Relaxed structures: Immm Ti3B4(001) on P4/mmm CoPt(100)

6 cells of Ti3B4(001) on 6 of CoPt(100), with [010] along [021]; the film is strained by +1.1% and −0.7% in the plane and +0.1% along its normal. The learned potential PET-MAD placed the film on the substrate, for up to three pairs of terminations. DFT then relaxed up to 6 Å on each side of the interface, with the rest of the substrate held and the rest of the film rigid, and the same atoms of each slab alone.

The interface (48 B, 30 Co, 30 Pt and 36 Ti atoms), relaxed in r2SCAN+rVV10:
144
Lattice="5.3438 3.7112 0 -5.3438 7.4224 0 0 0 40.32" pbc="T T F"
Co 0 0 7.2
Co -2.672 3.711 7.2
Co 0 3.711 7.2
Co 2.672 3.711 7.2
Co -2.672 7.422 7.2
Co 0 7.422 7.2
Pt -1.336 1.856 8.536
Pt 1.336 1.856 8.536
Pt -4.008 5.567 8.536
Pt -1.336 5.567 8.536
Pt 1.336 5.567 8.536
Pt -1.336 9.278 8.536
Co 0 0 9.872
Co -2.672 3.711 9.872
Co 0 3.711 9.872
Co 2.672 3.711 9.872
Co -2.672 7.422 9.872
Co 0 7.422 9.872
Pt -1.336 1.856 11.208
Pt 1.336 1.856 11.208
Pt -4.008 5.567 11.208
Pt -1.336 5.567 11.208
Pt 1.336 5.567 11.208
Pt -1.336 9.278 11.208
Co 0 0 12.544
Co -2.672 3.711 12.544
Co 0 3.711 12.544
Co 2.672 3.711 12.544
Co -2.672 7.422 12.544
Co 0 7.422 12.544
Pt -1.336 1.856 13.88
Pt 1.336 1.856 13.88
Pt -4.008 5.567 13.88
Pt -1.336 5.567 13.88
Pt 1.336 5.567 13.88
Pt -1.336 9.278 13.88
Co 0.005 3.713 15.163
Co 2.679 3.713 15.182
Co -5.325 7.41 15.229
Co -2.678 7.409 15.24
Co -0.025 7.419 15.211
Co 2.639 7.413 15.178
Pt -1.344 1.87 16.469
Pt 1.299 5.552 16.522
Pt 1.337 1.921 16.608
Pt -1.389 5.433 16.619
Pt 1.297 9.193 16.662
Pt -1.35 9.322 16.651
Co -0.218 7.33 17.658
Co -2.706 7.397 17.73
Co -5.228 7.468 17.716
Co 2.613 3.689 17.824
Co -2.649 3.702 17.897
Co 0.043 3.713 17.955
Pt -1.287 1.913 19.082
Pt 1.465 5.457 19.165
Pt -1.768 5.851 19.533
Pt 1.535 1.303 19.568
Pt -1.132 10.214 19.623
Pt 0.84 8.091 19.681
Ti 2.006 3.358 21.084
Ti -2.295 3.773 21.077
Ti -4.131 6.424 21.096
Ti -1.49 8.158 21.097
Ti 0.268 5.721 21.222
Ti -0.563 1.403 21.265
B -1.937 6.006 21.893
B 0.764 7.91 21.924
B -3.689 8.559 21.909
B -1.053 10.36 21.909
B -0.139 3.572 22.018
B 2.523 5.424 22.017
B 0.775 2.354 22.842
B 3.399 4.167 22.817
B -1.06 4.785 22.834
B 1.645 6.674 22.818
B -2.81 7.282 22.779
B -0.142 9.138 22.791
Ti -1.475 2.638 23.721
Ti 1.186 4.501 23.718
Ti -3.26 5.114 23.67
Ti -0.592 6.967 23.675
Ti -5.04 7.592 23.677
Ti -2.368 9.445 23.674
B 0.758 2.327 24.595
B 3.418 4.174 24.588
B -1.045 4.809 24.591
B 1.634 6.67 24.585
B -2.815 7.278 24.56
B -0.144 9.135 24.561
B -0.145 3.567 25.512
B 2.526 5.422 25.507
B -1.932 6.043 25.5
B 0.744 7.9 25.5
B -3.701 8.512 25.502
B -1.034 10.366 25.502
Ti -0.59 1.402 26.229
Ti 2.082 3.258 26.229
Ti -2.371 3.876 26.229
Ti 0.301 5.732 26.229
Ti -4.152 6.35 26.229
Ti -1.48 8.206 26.229
Ti -0.145 3.566 28.004
Ti 2.527 5.422 28.004
Ti -1.926 6.04 28.004
Ti 0.746 7.896 28.004
Ti -3.707 8.515 28.004
Ti -1.035 10.37 28.004
B -0.588 1.402 28.722
B 2.083 3.258 28.722
B -2.37 3.876 28.722
B 0.302 5.732 28.722
B -4.151 6.35 28.722
B -1.479 8.206 28.722
B -1.479 2.639 29.636
B 1.193 4.495 29.636
B -3.261 5.114 29.636
B -0.589 6.969 29.636
B -5.042 7.588 29.636
B -2.37 9.443 29.636
Ti 0.747 2.33 30.533
Ti 3.418 4.186 30.533
Ti -1.035 4.804 30.533
Ti 1.637 6.66 30.533
Ti -2.816 7.279 30.533
Ti -0.144 9.134 30.533
B -1.48 2.64 31.403
B 1.192 4.496 31.403
B -3.261 5.114 31.403
B -0.589 6.97 31.403
B -5.042 7.588 31.403
B -2.371 9.444 31.403
B -0.588 1.403 32.336
B 2.084 3.259 32.336
B -2.369 3.877 32.336
B 0.302 5.733 32.336
B -4.151 6.352 32.336
B -1.479 8.207 32.336
Ti -0.144 3.569 32.992
Ti 2.528 5.425 32.992
Ti -1.925 6.043 32.992
Ti 0.747 7.899 32.992
Ti -3.706 8.517 32.992
Ti -1.034 10.373 32.992

The strained slab of Immm Ti3B4(001) alone (48 B and 36 Ti atoms), relaxed in r2SCAN+rVV10:
84
Lattice="5.3438 3.7112 0 -5.3438 7.4224 0 0 0 25.6" pbc="T T F"
Ti -0.609 1.355 6.914
Ti 2.063 3.21 6.914
Ti -2.39 3.829 6.914
Ti 0.282 5.684 6.914
Ti -4.171 6.303 6.914
Ti -1.499 8.159 6.914
B -0.163 3.519 7.606
B 2.509 5.375 7.606
B -1.945 5.994 7.606
B 0.727 7.849 7.606
B -3.726 8.468 7.606
B -1.054 10.323 7.606
B 0.727 2.282 8.506
B 3.399 4.138 8.506
B -1.054 4.757 8.506
B 1.618 6.612 8.506
B -2.835 7.231 8.506
B -0.163 9.086 8.506
Ti -1.499 2.592 9.384
Ti 1.173 4.447 9.384
Ti -3.281 5.066 9.384
Ti -0.609 6.921 9.384
Ti -5.062 7.54 9.384
Ti -2.39 9.396 9.384
B 0.727 2.282 10.278
B 3.399 4.138 10.278
B -1.054 4.756 10.278
B 1.618 6.612 10.278
B -2.835 7.231 10.278
B -0.163 9.086 10.278
B -0.163 3.519 11.199
B 2.508 5.375 11.199
B -1.945 5.994 11.199
B 0.727 7.849 11.199
B -3.726 8.468 11.199
B -1.054 10.323 11.199
Ti -0.609 1.355 11.913
Ti 2.063 3.21 11.913
Ti -2.39 3.829 11.913
Ti 0.282 5.684 11.913
Ti -4.171 6.303 11.913
Ti -1.499 8.159 11.913
Ti -0.164 3.519 13.688
Ti 2.508 5.375 13.688
Ti -1.945 5.993 13.688
Ti 0.727 7.849 13.688
Ti -3.726 8.467 13.688
Ti -1.054 10.323 13.688
B -0.607 1.355 14.405
B 2.065 3.21 14.405
B -2.389 3.829 14.405
B 0.283 5.684 14.405
B -4.17 6.303 14.405
B -1.498 8.159 14.405
B -1.498 2.592 15.319
B 1.174 4.448 15.319
B -3.28 5.066 15.319
B -0.608 6.922 15.319
B -5.061 7.54 15.319
B -2.389 9.396 15.319
Ti 0.728 2.283 16.217
Ti 3.399 4.138 16.217
Ti -1.054 4.757 16.217
Ti 1.618 6.613 16.217
Ti -2.835 7.231 16.217
Ti -0.163 9.087 16.217
B -1.499 2.593 17.087
B 1.173 4.448 17.087
B -3.28 5.067 17.087
B -0.608 6.922 17.087
B -5.061 7.541 17.087
B -2.39 9.397 17.087
B -0.607 1.356 18.019
B 2.065 3.212 18.019
B -2.389 3.83 18.019
B 0.283 5.686 18.019
B -4.17 6.304 18.019
B -1.498 8.16 18.019
Ti -0.163 3.522 18.676
Ti 2.509 5.377 18.676
Ti -1.944 5.996 18.676
Ti 0.728 7.851 18.676
Ti -3.725 8.47 18.676
Ti -1.053 10.325 18.676

The interface (48 B, 30 Co, 30 Pt and 36 Ti atoms), relaxed in r2SCAN+rVV10:
144
Lattice="5.3438 3.7112 0 -5.3438 7.4224 0 0 0 40.32" pbc="T T F"
Pt -1.336 1.856 7.335
Pt 1.336 1.856 7.335
Pt -4.008 5.567 7.335
Pt -1.336 5.567 7.335
Pt 1.336 5.567 7.335
Pt -1.336 9.278 7.335
Co 0 0 8.671
Co -2.672 3.711 8.671
Co 0 3.711 8.671
Co 2.672 3.711 8.671
Co -2.672 7.422 8.671
Co 0 7.422 8.671
Pt -1.336 1.856 10.007
Pt 1.336 1.856 10.007
Pt -4.008 5.567 10.007
Pt -1.336 5.567 10.007
Pt 1.336 5.567 10.007
Pt -1.336 9.278 10.007
Co 0 0 11.343
Co -2.672 3.711 11.343
Co 0 3.711 11.343
Co 2.672 3.711 11.343
Co -2.672 7.422 11.343
Co 0 7.422 11.343
Pt -1.336 1.856 12.679
Pt 1.336 1.856 12.679
Pt -4.008 5.567 12.679
Pt -1.336 5.567 12.679
Pt 1.336 5.567 12.679
Pt -1.336 9.278 12.679
Co 0 0 14.015
Co -2.672 3.711 14.015
Co 0 3.711 14.015
Co 2.672 3.711 14.015
Co -2.672 7.422 14.015
Co 0 7.422 14.015
Pt -1.329 1.859 15.293
Pt 1.362 1.879 15.342
Pt 1.321 5.528 15.355
Pt -1.343 5.598 15.402
Pt -1.31 9.219 15.429
Pt 1.343 9.266 15.374
Co 2.595 7.388 16.544
Co 2.834 3.679 16.613
Co -0.133 3.755 16.639
Co -5.222 7.426 16.586
Co -2.657 7.413 16.729
Co 0.055 7.365 16.785
Pt -1.224 1.815 17.895
Pt 1.501 2.059 18.003
Pt 1.245 5.333 18.034
Pt -3.934 5.607 18.112
Pt -1.288 8.762 18.539
Co -2.203 3.831 18.819
Pt -1.269 6.049 18.814
Co 4.941 3.503 18.945
Co 0.073 3.194 19.601
Co 0.891 7.303 19.564
Co -3.382 7.659 19.57
Co 2.802 4.63 19.726
Ti 2.401 2.573 20.95
Ti 0.543 5.125 21.001
Ti -3.869 5.67 20.976
Ti -1.215 7.553 21.007
Ti -0.298 0.783 21.068
Ti -2.111 3.205 21.083
B 0.145 2.938 21.796
B 2.794 4.754 21.83
B 1.007 7.248 21.808
B -3.423 7.846 21.794
B -1.662 5.38 21.885
B -0.744 9.728 21.86
B 1.05 1.689 22.685
B 3.697 3.524 22.709
B -0.75 4.157 22.714
B 1.894 5.998 22.709
B -2.545 6.62 22.703
B 0.133 8.483 22.699
Ti -1.197 1.986 23.577
Ti 1.471 3.839 23.578
Ti -2.989 4.46 23.588
Ti -0.32 6.319 23.583
Ti -4.759 6.93 23.579
Ti -2.087 8.785 23.574
B 1.033 1.677 24.457
B 3.697 3.53 24.474
B -0.751 4.147 24.478
B 1.912 6.002 24.468
B -2.539 6.625 24.473
B 0.137 8.478 24.471
B 0.141 2.91 25.388
B 2.806 4.766 25.392
B -1.646 5.386 25.394
B 1.026 7.24 25.392
B -3.425 7.862 25.389
B -0.753 9.715 25.391
Ti -0.309 0.747 26.125
Ti 2.363 2.602 26.125
Ti -2.091 3.221 26.125
Ti 0.581 5.076 26.125
Ti -3.872 5.695 26.125
Ti -1.2 7.55 26.125
Ti 0.136 2.911 27.9
Ti 2.808 4.766 27.9
Ti -1.646 5.385 27.9
Ti 1.026 7.24 27.9
Ti -3.427 7.859 27.9
Ti -0.755 9.715 27.9
B -0.308 0.747 28.617
B 2.364 2.602 28.617
B -2.089 3.221 28.617
B 0.583 5.076 28.617
B -3.871 5.695 28.617
B -1.199 7.551 28.617
B -1.199 1.984 29.531
B 1.473 3.84 29.531
B -2.98 4.458 29.531
B -0.308 6.314 29.531
B -4.761 6.932 29.531
B -2.09 8.788 29.531
Ti 1.027 1.675 30.429
Ti 3.699 3.53 30.429
Ti -0.754 4.149 30.429
Ti 1.918 6.005 30.429
Ti -2.536 6.623 30.429
Ti 0.136 8.479 30.429
B -1.199 1.985 31.299
B 1.472 3.84 31.299
B -2.981 4.459 31.299
B -0.309 6.314 31.299
B -4.762 6.933 31.299
B -2.09 8.789 31.299
B -0.308 0.748 32.231
B 2.364 2.603 32.231
B -2.089 3.222 32.231
B 0.583 5.078 32.231
B -3.87 5.696 32.231
B -1.198 7.552 32.231
Ti 0.137 2.913 32.888
Ti 2.809 4.769 32.888
Ti -1.645 5.388 32.888
Ti 1.027 7.243 32.888
Ti -3.426 7.862 32.888
Ti -0.754 9.717 32.888
